Relaxed surfaces of InZnGaS4 (P21/m)

Miller indices refer to the conventional cell with roughly a = 6.5 Å, b = 3.8 Å, c = 12.2 Å, beta = 90.2°. A slab's termination, or an adsorbate's site, needn't be the most stable one. Unless it was free, the lattice is the bulk crystal's, which may come from another functional.

A (001) slab (2 Ga, 2 In, 8 S and 2 Zn atoms), relaxed in r2SCAN+rVV10:
14
Lattice="3.7559 0 0 0 6.5316 0 0 0 23.4908" pbc="T T F"
S 0.939 2.721 7.229
S 2.817 5.934 7.163
Zn 0.939 0.475 7.963
Ga 2.817 3.837 7.975
S 0.939 0.54 10.319
S 2.817 3.794 10.321
In 2.817 1.582 11.733
In 0.939 4.932 11.758
S 0.939 2.72 13.17
S 2.817 5.975 13.172
Ga 0.939 2.677 15.515
Zn 2.817 6.04 15.528
S 0.939 0.581 16.328
S 2.817 3.794 16.262
